Relaxed structures from a DFT study of these cases:
- Al on Ga's site with added H near the interface of amorphous HfO2 on amorphous InGa3Zn2O8
- Al on Ga's site near the interface of amorphous HfO2 on amorphous InGa3Zn2O8

They can include metastable forms and reference structures, such as a clean host or a free molecule. Learned potentials proposed many of the starting structures, and made any amorphous part.

A periodic cell (Ga30HHf40In10O160Zn20, charge +1), relaxed in r2SCAN:
261
Lattice="11 0 0 0 11 0 0 0 25.96" pbc="T T T"
O 6.244 8.412 0.013
Ga 0.845 4.859 0.18
O 0.597 1.344 0.394
Ga 1.777 9.367 0.522
O 4.225 0.001 0.652
O 4.474 5.756 0.731
O 0.533 8.038 0.805
Zn 4.707 1.901 0.936
O 3.413 8.467 0.91
O 10.237 5.848 0.951
In 9.723 2.44 1.102
O 7.683 9.964 1.321
Zn 7.246 0.865 1.695
O 1.794 5.509 1.689
O 7.153 5.885 1.694
Zn 7.053 7.982 1.775
In 9.755 9.846 1.838
O 0.988 10.358 1.916
Zn 5.641 4.613 1.995
Ga 1.38 1.293 2.131
O 6.138 2.65 2.099
Ga 4.45 9.776 2.078
O 3.127 2.037 2.179
Ga 0.472 6.786 2.265
O 9.018 7.804 2.349
O 0.567 3.04 2.403
In 3.423 6.781 2.438
O 9.26 0.892 2.528
O 8.88 3.758 2.531
Ga 8.875 5.647 2.507
Zn 2.593 3.845 2.705
O 5.758 0.055 2.936
O 5.191 8.075 2.862
O 1.665 7.854 3.192
O 4.211 4.91 3.357
Zn 7.441 3.02 3.505
O 3.293 10.199 3.462
O 10.559 5.815 3.568
Zn 4.079 1.036 3.677
Ga 1.446 9.662 3.707
Ga 0.147 4.092 3.886
O 1.097 0.748 4.034
O 10.31 9.651 4.014
O 8.137 6.065 4.28
Ga 6.723 10.584 4.408
In 9.057 7.954 4.499
In 10.023 0.828 4.553
O 1.875 4.303 4.604
Ga 5.424 7.792 4.704
O 7.055 8.82 4.721
O 3.456 6.908 4.865
O 8.027 0.704 5.147
O 10.221 2.996 5.058
O 6.577 3.546 5.067
Ga 3.496 5.055 5.134
O 3.622 1.974 5.252
Ga 7.237 5.156 5.551
O 1.659 9.418 5.621
O 5.84 6.33 5.737
O 5.659 0.2 5.805
In 1.962 0.96 5.944
Zn 5.094 2.805 6.138
Ga 2.734 8.025 6.119
O 4.569 8.607 6.371
O 9.759 7.941 6.461
O 10.949 0.433 6.638
Zn 0.012 9.371 6.719
H 2.034 3.462 6.764
Ga 10.515 3.513 6.776
O 3.957 4.41 6.828
Ga 7.21 0.667 6.893
O 1.364 2.848 7.144
Ga 4.716 10.289 7.079
O 8.074 5.121 7.222
O 10.695 5.26 7.184
Zn 5.719 7.223 7.405
O 3.082 0.002 7.476
O 6.421 2.231 7.514
Ga 9.2 6.597 7.591
O 2.069 7.478 7.736
O 8.519 10.682 7.825
O 9.469 2.478 7.85
O 7.472 7.587 8.218
Ga 9.999 0.707 8.283
O 6.078 10.49 8.287
Zn 0.959 5.947 8.364
In 7.778 3.536 8.646
Ga 4.24 4.645 8.748
O 0.443 9.799 8.691
O 4.591 6.622 8.858
Ga 7.577 9.351 8.86
Zn 1.835 2.603 9.022
Ga 2.242 10.284 8.96
Zn 5.49 1.576 9.146
O 3.816 2.839 9.141
O 10.242 6.873 9.226
O 6.061 4.584 9.476
Ga 2.929 7.375 9.454
O 2.421 5.452 9.601
O 3.59 9.164 9.553
O 1.961 0.773 9.963
O 9.927 0.949 10.138
O 7.196 2.018 10.079
Ga 10.776 8.679 10.05
In 6.359 6.587 10.161
O 8.995 9.267 10.181
O 6.442 8.845 10.409
O 8.867 4.148 10.476
O 1.429 7.857 10.599
O 4.839 0.625 10.659
O 1.116 3.143 10.695
Ga 9.567 5.856 10.699
Ga 4.891 9.824 10.791
Ga 8.297 0.892 11.045
Zn 0.535 0.431 11.188
In 3.375 1.958 11.217
O 8.144 6.836 11.182
Ga 1.86 4.767 11.414
Zn 7.25 3.456 11.553
O 3.568 3.992 11.661
O 0.007 5.323 11.678
Ga 7.953 8.773 11.704
O 5.099 6.677 11.829
O 0.146 9.586 11.874
In 10.275 3.113 12.001
O 7.645 10.639 12.216
O 8.337 2.068 12.518
Ga 4.729 5.063 12.516
Ga 1.18 8.016 12.508
O 4.569 9.34 12.48
O 10.991 1.283 12.838
O 2.145 6.306 12.822
O 2.829 0.9 12.909
O 6.233 4.118 12.947
Zn 5.728 7.973 13.241
O 1.317 3.703 13.282
O 10.613 7.389 13.391
O 7.621 8.197 13.392
Zn 10.404 10.38 13.484
Zn 3.467 10.194 13.694
O 9.733 4.17 13.794
Hf 0.266 5.5 13.861
Hf 7.417 0.782 14.103
Hf 1.582 1.93 14.097
O 2.126 8.606 14.076
O 4.314 5.239 14.358
Zn 8.944 7.416 14.563
O 5.734 2.013 14.693
Hf 3.184 6.908 14.735
O 8.946 10.662 14.73
Hf 5.755 4.006 15.031
O 4.926 7.92 14.993
O 0.568 10.807 15.051
O 8.468 2.12 15.338
O 6.126 10.601 15.276
O 1.667 5.639 15.367
O 3.041 2.438 15.483
O 7.346 5.051 15.561
O 10.078 5.94 15.593
O 3.306 10.57 15.566
O 0.397 2.221 15.729
Hf 9.144 4.069 15.802
Hf 9.96 0.851 16.1
Hf 4.61 0.989 16.119
O 7.946 7.865 16.172
Hf 1.554 9.454 16.18
Hf 6.17 8.859 16.449
O 2.689 7.663 16.613
O 10.985 8.099 16.694
O 5.411 3.946 17.01
Hf 1.833 3.002 17.142
O 10.957 4.122 17.058
Hf 0.684 6.199 17.081
O 10.152 10.381 17.488
O 5.956 1.213 17.609
O 5.472 7.187 17.562
O 8.44 4.276 17.707
Hf 9.138 8.497 17.745
Hf 6.853 5.635 17.793
O 9.521 1.832 17.873
O 3.501 1.88 17.879
O 4.949 9.716 17.941
O 7.505 9.713 17.896
O 2.154 10.082 17.911
O 2.183 4.833 18.014
Hf 3.677 8.088 18.446
O 1.051 1.787 18.538
O 8.234 6.852 18.688
Hf 5.278 2.852 18.792
Hf 10.05 3.65 18.899
O 10.744 5.773 18.902
O 1.647 7.523 18.993
Hf 10.06 0.415 19.25
Hf 6.402 10.944 19.218
Hf 2.669 0.512 19.314
O 6.072 4.779 19.405
O 10.127 8.452 19.546
O 3.828 6.462 19.673
O 6.912 2.106 19.794
Hf 1.771 5.629 19.923
O 4.623 0.943 19.987
O 3.252 9.428 20.1
O 8.35 10.815 20.121
O 0.768 10.8 20.174
O 0.72 3.906 20.319
O 8.85 4.531 20.265
O 9.857 2.084 20.45
O 4.179 3.452 20.417
Hf 9.451 6.508 20.446
Hf 0.96 8.784 20.515
O 6.128 9.754 20.929
O 2.353 1.613 21.125
Hf 4.732 5.332 21.168
Hf 7.603 3.265 21.282
O 0.393 6.798 21.27
O 8.049 7.699 21.324
Hf 0.548 2.295 21.529
O 2.647 5.601 21.746
Hf 8.086 9.643 21.81
Hf 4.36 9.054 21.863
O 10.251 9.493 21.931
Hf 4.201 2.018 21.983
O 6.627 4.911 21.974
O 5.279 7.187 22.015
O 2.266 8.447 22.152
O 6.215 2.148 22.503
O 9.121 5.724 22.483
O 4.221 10.975 22.517
O 8.696 2.804 22.929
O 4.225 3.977 22.883
Hf 7.219 6.688 22.942
O 0.471 3.482 23.128
Hf 1.608 6.771 23.07
O 0.408 0.948 23.23
O 7.151 8.728 23.481
O 8.646 10.77 23.501
Hf 10.646 10.164 23.741
Hf 9.652 4.37 23.854
O 3.148 1.729 24.016
O 0.303 8.213 23.959
O 4.241 8.933 24.015
Hf 7.09 2.212 24.399
O 3.077 6.363 24.404
O 0.287 5.797 24.512
O 5.766 5.971 24.466
Hf 3.901 10.874 24.545
O 6.053 0.322 24.708
Hf 1.249 2.181 24.668
O 8.431 6.647 24.739
Hf 4.113 4.488 24.759
O 1.884 10.319 24.934
O 8.005 3.957 25.026
Hf 7.474 9.954 25.142
Hf 4.607 7.465 25.343
O 5.401 3.019 25.384
Hf 10.168 7.372 25.389
O 10.651 3.504 25.53
O 2.309 3.828 25.477
O 9.592 9.432 25.519
Zn 7.198 5.508 25.793
O 8.19 1.315 25.907

A periodic cell (Ga30HHf40In10O160Zn20, net moment 1 μB), relaxed in r2SCAN:
261
Lattice="11 0 0 0 11 0 0 0 25.96" pbc="T T T"
O 6.277 8.387 0.01
Ga 0.855 4.852 0.196
O 0.625 1.344 0.385
Ga 1.8 9.365 0.542
O 4.247 0 0.669
O 4.508 5.746 0.733
O 0.523 8.061 0.825
O 3.438 8.465 0.913
Zn 4.766 1.89 0.971
O 10.269 5.832 0.972
In 9.722 2.442 1.092
O 7.681 9.95 1.336
Zn 7.277 0.85 1.718
O 1.83 5.531 1.681
O 7.193 5.872 1.713
Zn 7.085 7.959 1.782
In 9.782 9.807 1.821
O 1.047 10.378 1.932
Ga 1.398 1.305 2.13
O 6.185 2.63 2.135
Zn 5.715 4.594 2.067
Ga 4.488 9.778 2.093
O 3.16 2.049 2.204
Ga 0.475 6.779 2.287
O 0.604 3.046 2.389
In 3.455 6.81 2.446
O 9.056 7.773 2.355
O 9.328 0.853 2.461
O 8.855 3.7 2.548
Zn 2.663 3.903 2.604
Ga 8.904 5.577 2.554
O 5.231 8.097 2.862
O 5.744 0.074 2.988
O 1.673 7.862 3.181
O 4.254 4.965 3.368
O 3.33 10.161 3.501
Zn 7.51 2.846 3.621
O 10.628 5.739 3.589
Zn 4.025 0.997 3.679
Ga 1.465 9.665 3.728
Ga 0.251 4.037 3.933
O 10.323 9.638 3.979
O 1.16 0.754 4.073
O 8.172 6.05 4.294
In 10.05 0.798 4.487
In 9.041 7.967 4.502
Ga 6.704 10.665 4.486
O 2.047 4.14 4.59
Ga 5.436 7.894 4.719
O 7.08 8.904 4.745
O 7.982 0.983 4.939
O 3.424 6.968 4.879
H 2.913 2.796 4.974
O 10.266 2.95 5.041
O 6.535 3.556 5.078
Ga 3.567 5.151 5.171
O 3.511 2.034 5.271
Ga 7.199 5.174 5.535
O 1.639 9.427 5.644
O 5.825 6.388 5.685
O 5.757 0.325 5.943
In 1.77 0.897 6.114
Zn 5.06 2.911 6.227
Ga 2.759 8.081 6.171
O 9.755 7.839 6.449
O 4.593 8.683 6.37
O 10.71 0.239 6.55
Zn 10.992 9.252 6.74
Ga 7.45 1.114 6.777
Ga 10.474 3.34 6.825
O 4.061 4.511 6.85
Ga 4.784 10.357 7.152
O 1.047 2.494 7.315
O 10.552 5.087 7.326
O 7.922 5.17 7.257
Zn 5.68 7.189 7.412
O 3.079 10.987 7.482
O 6.302 2.316 7.59
O 9.074 2.289 7.569
Ga 9.124 6.572 7.626
O 2.033 7.448 7.735
O 8.286 10.735 7.778
Ga 9.893 0.609 8.235
O 7.412 7.623 8.231
Zn 0.932 5.875 8.299
O 5.808 10.406 8.641
In 7.7 3.599 8.688
O 0.415 9.81 8.681
Ga 4.206 4.648 8.812
O 4.558 6.63 8.884
Ga 7.455 9.394 8.873
Zn 1.779 2.617 9.018
Ga 2.223 10.293 8.986
Zn 5.463 1.518 9.207
O 3.775 2.844 9.155
O 10.215 6.884 9.211
Ga 2.869 7.368 9.477
O 6.017 4.6 9.619
O 2.381 5.455 9.613
O 3.502 9.143 9.632
O 1.96 0.751 10.021
Ga 10.726 8.678 10.033
O 9.898 0.995 10.062
O 7.18 2.033 10.089
O 8.954 9.316 10.137
In 6.331 6.627 10.207
O 8.873 4.146 10.458
O 6.438 8.814 10.504
O 1.349 7.837 10.619
Ga 9.568 5.859 10.683
Ga 4.892 9.876 10.731
O 4.851 0.698 10.821
O 1.135 3.131 10.755
Ga 8.292 0.914 11.036
Zn 0.477 0.442 11.165
In 3.314 1.986 11.235
O 8.162 6.847 11.196
Ga 1.845 4.786 11.425
Zn 7.199 3.462 11.545
O 3.551 4.021 11.691
O 10.987 5.321 11.698
Ga 7.97 8.784 11.708
O 5.073 6.692 11.88
O 0.084 9.6 11.878
In 10.257 3.137 12.017
O 7.699 10.656 12.234
O 4.553 9.378 12.446
O 8.318 2.094 12.519
Ga 4.728 5.069 12.538
Ga 1.142 8.041 12.513
O 10.959 1.292 12.837
O 2.119 6.325 12.841
O 2.802 0.931 12.955
O 6.241 4.139 12.981
Zn 5.709 8.04 13.225
O 1.294 3.719 13.331
O 10.597 7.405 13.422
O 7.61 8.221 13.403
Zn 10.359 10.401 13.485
Zn 3.46 10.221 13.664
O 9.714 4.189 13.819
Hf 0.254 5.517 13.878
Hf 7.404 0.803 14.098
Hf 1.542 1.937 14.112
O 2.109 8.625 14.08
O 4.299 5.241 14.388
Zn 8.926 7.432 14.562
O 5.714 2.026 14.707
Hf 3.177 6.923 14.725
O 8.915 10.675 14.753
Hf 5.752 4.02 15.043
O 4.918 7.937 14.995
O 0.532 10.81 15.066
O 8.448 2.136 15.35
O 6.114 10.616 15.286
O 1.66 5.664 15.38
O 3.008 2.433 15.511
O 7.338 5.068 15.594
O 10.071 5.954 15.622
O 3.302 10.572 15.56
O 0.367 2.219 15.761
Hf 9.14 4.081 15.816
Hf 9.93 0.854 16.118
Hf 4.593 0.997 16.121
O 7.941 7.88 16.179
Hf 1.56 9.468 16.166
Hf 6.161 8.867 16.443
O 2.688 7.673 16.617
O 10.984 8.117 16.711
O 5.408 3.945 17.028
O 10.954 4.132 17.073
Hf 0.683 6.218 17.089
Hf 1.817 3.001 17.158
O 10.12 10.39 17.512
O 5.938 1.21 17.62
O 5.468 7.188 17.567
O 8.435 4.277 17.725
Hf 6.848 5.636 17.802
Hf 9.13 8.502 17.752
O 9.504 1.839 17.895
O 3.487 1.887 17.902
O 7.491 9.712 17.911
O 2.142 10.099 17.911
O 2.183 4.833 18.026
O 4.94 9.713 17.951
Hf 3.678 8.086 18.444
O 1.032 1.788 18.565
O 8.233 6.854 18.693
Hf 5.271 2.852 18.801
Hf 10.045 3.654 18.908
O 10.746 5.776 18.916
O 1.647 7.521 18.997
Hf 6.396 10.944 19.226
Hf 10.059 0.424 19.265
Hf 2.662 0.51 19.326
O 6.065 4.781 19.419
O 10.129 8.45 19.556
O 3.829 6.468 19.688
O 6.908 2.103 19.799
Hf 1.774 5.629 19.929
O 4.618 0.938 20.002
O 3.243 9.425 20.106
O 8.349 10.815 20.133
O 0.765 10.798 20.191
O 0.717 3.91 20.332
O 8.844 4.534 20.271
O 4.178 3.45 20.432
Hf 9.456 6.51 20.45
O 9.843 2.091 20.473
Hf 0.963 8.78 20.521
O 6.128 9.752 20.945
O 2.349 1.618 21.14
Hf 4.738 5.329 21.178
Hf 7.611 3.256 21.286
O 0.401 6.799 21.278
O 8.045 7.694 21.323
Hf 0.544 2.302 21.538
O 2.651 5.592 21.754
Hf 8.09 9.636 21.818
Hf 4.359 9.048 21.87
O 10.254 9.483 21.941
Hf 4.202 2.014 21.994
O 6.636 4.903 21.983
O 5.288 7.184 22.027
O 2.272 8.443 22.164
O 6.22 2.136 22.504
O 9.135 5.723 22.476
O 4.21 10.968 22.524
O 8.695 2.815 22.944
O 4.236 3.975 22.9
Hf 7.234 6.678 22.948
O 0.468 3.488 23.136
Hf 1.621 6.764 23.079
O 0.412 0.943 23.238
O 7.191 8.708 23.501
O 8.652 10.771 23.502
Hf 10.648 10.158 23.747
Hf 9.644 4.386 23.877
O 3.157 1.725 24.024
O 0.307 8.204 23.969
O 4.264 8.928 24.022
Hf 7.099 2.196 24.402
O 3.096 6.358 24.407
O 0.305 5.793 24.526
O 5.791 5.958 24.468
Hf 3.909 10.868 24.555
O 6.051 0.308 24.698
Hf 1.26 2.186 24.667
O 8.471 6.572 24.739
Hf 4.134 4.48 24.782
O 1.902 10.299 24.942
O 8.02 3.925 25.065
Hf 7.481 9.957 25.158
Hf 4.631 7.453 25.35
O 5.417 3.003 25.391
Hf 10.182 7.359 25.402
O 10.662 3.502 25.532
O 2.325 3.824 25.498
O 9.587 9.414 25.514
Zn 7.2 5.482 25.815
O 8.192 1.271 25.89

A periodic cell (Ga30HHf40In10O160Zn20, net moment 1 μB), relaxed in r2SCAN:
261
Lattice="11 0 0 0 11 0 0 0 25.96" pbc="T T T"
Ga 0.858 4.84 0.188
O 0.626 1.329 0.362
Ga 1.804 9.361 0.539
O 4.266 10.989 0.65
O 4.506 5.734 0.726
O 0.496 8.084 0.83
O 10.27 5.834 0.938
O 3.435 8.453 0.901
Zn 4.774 1.884 0.984
In 9.732 2.437 1.077
O 7.696 9.959 1.304
Zn 7.287 0.849 1.703
O 1.823 5.519 1.668
O 7.168 5.862 1.695
Zn 7.072 7.972 1.77
In 9.791 9.801 1.804
O 1.054 10.375 1.928
Ga 1.405 1.297 2.109
O 6.222 2.623 2.136
Zn 5.702 4.571 2.063
Ga 4.491 9.774 2.08
O 3.159 2.03 2.167
Ga 0.501 6.785 2.264
O 9.017 7.778 2.325
O 9.343 0.852 2.444
O 0.589 3.044 2.351
O 8.903 3.732 2.538
Ga 8.883 5.621 2.515
In 3.462 6.764 2.455
Zn 2.622 3.842 2.682
O 5.225 8.074 2.841
O 5.763 0.056 2.959
O 1.706 7.859 3.159
O 4.234 4.891 3.369
O 3.345 10.165 3.478
Zn 7.566 2.861 3.61
O 10.578 5.811 3.553
Zn 4.045 1.012 3.698
Ga 1.502 9.669 3.723
Ga 0.141 4.072 3.854
O 1.172 0.774 4.044
O 10.324 9.634 3.964
O 8.156 6.054 4.276
Ga 6.745 10.652 4.442
In 10.084 0.788 4.475
O 1.875 4.253 4.55
In 9.06 7.95 4.482
Ga 5.451 7.877 4.69
O 7.098 8.889 4.688
O 8.021 0.982 4.897
O 3.454 6.884 4.868
O 10.209 2.969 4.998
O 6.658 3.533 5.13
Ga 3.439 5.037 5.144
O 3.675 1.993 5.259
Ga 7.21 5.2 5.551
O 1.638 9.365 5.602
O 5.88 6.439 5.723
O 5.869 0.283 5.939
In 1.875 1.274 5.994
Zn 5.097 2.898 6.114
Ga 2.745 8.026 6.099
O 4.557 8.714 6.3
O 10.806 0.343 6.544
O 9.728 7.918 6.454
Ga 7.473 1.158 6.722
Zn 0.013 9.331 6.67
Ga 10.383 3.426 6.76
O 4.061 4.508 6.822
Ga 4.73 10.405 7.047
O 1.012 2.699 7.296
O 7.928 5.186 7.276
O 10.52 5.171 7.257
O 3.071 0.136 7.429
Zn 5.671 7.31 7.394
O 9.042 2.329 7.549
O 6.257 2.287 7.615
Ga 9.12 6.614 7.609
O 2.024 7.445 7.693
O 8.291 10.786 7.787
Ga 9.914 0.638 8.196
Zn 0.924 5.894 8.237
O 7.418 7.634 8.236
H 3.684 2.416 8.27
O 5.781 10.307 8.55
In 7.634 3.623 8.685
Ga 4.161 4.797 8.711
O 0.399 9.826 8.654
Ga 7.475 9.402 8.843
O 4.537 6.742 8.859
Ga 2.19 10.386 8.879
Zn 1.385 2.654 9.084
O 3.541 2.96 9.058
Zn 5.759 1.23 9.183
O 10.206 6.9 9.207
Ga 2.824 7.434 9.434
O 5.912 4.627 9.54
O 2.38 5.488 9.574
O 3.421 9.216 9.597
O 1.897 0.824 9.959
O 9.955 1.028 10.037
Ga 10.719 8.684 9.999
O 7.244 2.026 10.121
O 8.95 9.352 10.134
In 6.322 6.64 10.17
O 8.838 4.167 10.45
O 6.424 8.841 10.486
O 1.331 7.831 10.607
O 4.776 0.687 10.685
Ga 9.553 5.871 10.675
Ga 4.839 9.847 10.701
O 1.116 3.166 10.836
Ga 8.381 0.904 11.046
Zn 0.491 0.403 11.179
In 3.279 1.982 11.184
O 8.144 6.866 11.174
Ga 1.854 4.858 11.405
Zn 7.274 3.457 11.596
O 3.55 4.015 11.601
O 10.973 5.335 11.697
Ga 7.951 8.799 11.692
O 5.083 6.673 11.86
O 0.075 9.593 11.871
In 10.281 3.139 12.07
O 7.698 10.674 12.229
O 4.546 9.376 12.424
O 8.382 2.083 12.53
Ga 4.734 5.039 12.493
Ga 1.136 8.04 12.497
O 10.998 1.274 12.848
O 2.114 6.314 12.807
O 2.832 0.932 12.918
O 6.221 4.094 12.973
Zn 5.706 8.026 13.201
O 1.29 3.717 13.371
O 10.603 7.416 13.431
O 7.605 8.234 13.388
Zn 10.368 10.38 13.494
Zn 3.46 10.213 13.655
O 9.696 4.208 13.818
Hf 0.247 5.521 13.882
Hf 7.421 0.789 14.108
Hf 1.591 1.933 14.116
O 2.124 8.61 14.051
O 4.278 5.226 14.336
Zn 8.929 7.458 14.55
O 5.743 2.014 14.718
Hf 3.185 6.92 14.707
O 8.919 10.656 14.761
Hf 5.705 4.005 15.048
O 4.928 7.923 14.975
O 0.526 10.762 15.06
O 8.487 2.127 15.343
O 6.12 10.602 15.273
O 1.66 5.681 15.365
O 3.068 2.458 15.496
O 3.288 10.585 15.537
O 7.303 5.05 15.586
O 10.063 5.951 15.621
O 0.446 2.154 15.781
Hf 9.111 4.09 15.813
Hf 9.954 0.84 16.117
Hf 4.609 0.978 16.124
O 7.947 7.87 16.168
Hf 1.566 9.447 16.167
Hf 6.166 8.854 16.435
O 2.711 7.673 16.601
O 10.991 8.104 16.71
O 5.387 3.942 17.032
O 10.953 4.107 17.043
Hf 0.678 6.199 17.084
Hf 1.84 2.986 17.159
O 10.116 10.377 17.511
O 5.958 1.205 17.613
O 5.472 7.183 17.56
O 8.43 4.268 17.721
Hf 9.132 8.488 17.749
Hf 6.841 5.626 17.805
O 9.523 1.828 17.887
O 3.497 1.86 17.889
O 4.933 9.716 17.916
O 7.488 9.691 17.905
O 2.139 10.094 17.902
O 2.179 4.827 18.011
Hf 3.681 8.078 18.44
O 1.049 1.79 18.575
O 8.23 6.841 18.686
Hf 5.277 2.837 18.804
Hf 10.057 3.643 18.898
O 10.744 5.761 18.901
O 1.652 7.512 18.985
Hf 6.407 10.936 19.221
Hf 10.067 0.414 19.262
Hf 2.673 0.497 19.325
O 6.072 4.765 19.419
O 10.131 8.433 19.547
O 3.832 6.451 19.675
O 6.919 2.092 19.792
Hf 1.779 5.622 19.923
O 4.629 0.93 19.989
O 3.255 9.419 20.092
O 8.356 10.805 20.12
O 0.772 10.786 20.185
O 0.725 3.903 20.318
O 8.855 4.522 20.263
O 4.179 3.438 20.427
Hf 9.457 6.497 20.447
O 9.852 2.083 20.461
Hf 0.964 8.769 20.515
O 6.133 9.74 20.926
O 2.362 1.602 21.132
Hf 4.739 5.318 21.179
Hf 7.614 3.25 21.281
O 0.406 6.784 21.266
O 8.049 7.683 21.314
Hf 0.556 2.288 21.524
O 2.655 5.582 21.746
Hf 8.096 9.625 21.807
Hf 4.366 9.04 21.865
O 10.264 9.465 21.929
Hf 4.208 2.007 21.999
O 6.639 4.897 21.977
O 5.288 7.175 22.012
O 2.279 8.431 22.145
O 6.224 2.134 22.494
O 9.135 5.719 22.473
O 4.224 10.96 22.514
O 8.702 2.802 22.93
O 4.243 3.969 22.898
Hf 7.23 6.675 22.944
O 0.476 3.476 23.115
Hf 1.626 6.755 23.076
O 0.421 0.933 23.22
O 7.176 8.711 23.477
O 8.663 10.759 23.481
Hf 10.66 10.148 23.737
Hf 9.657 4.37 23.857
O 3.166 1.715 24.009
O 0.327 8.199 23.962
O 4.264 8.918 24.01
Hf 7.098 2.2 24.397
O 3.096 6.353 24.401
O 0.304 5.785 24.505
O 5.786 5.959 24.459
Hf 3.916 10.858 24.549
O 6.062 0.31 24.681
Hf 1.266 2.176 24.654
O 8.456 6.608 24.733
Hf 4.136 4.476 24.784
O 1.909 10.292 24.934
O 8.022 3.939 25.036
Hf 7.488 9.954 25.138
O 5.421 3 25.396
Hf 10.183 7.352 25.387
Hf 4.624 7.452 25.353
O 10.667 3.492 25.511
O 2.323 3.819 25.47
O 9.593 9.414 25.488
Zn 7.199 5.487 25.799
O 8.204 1.286 25.872
O 6.272 8.393 25.956
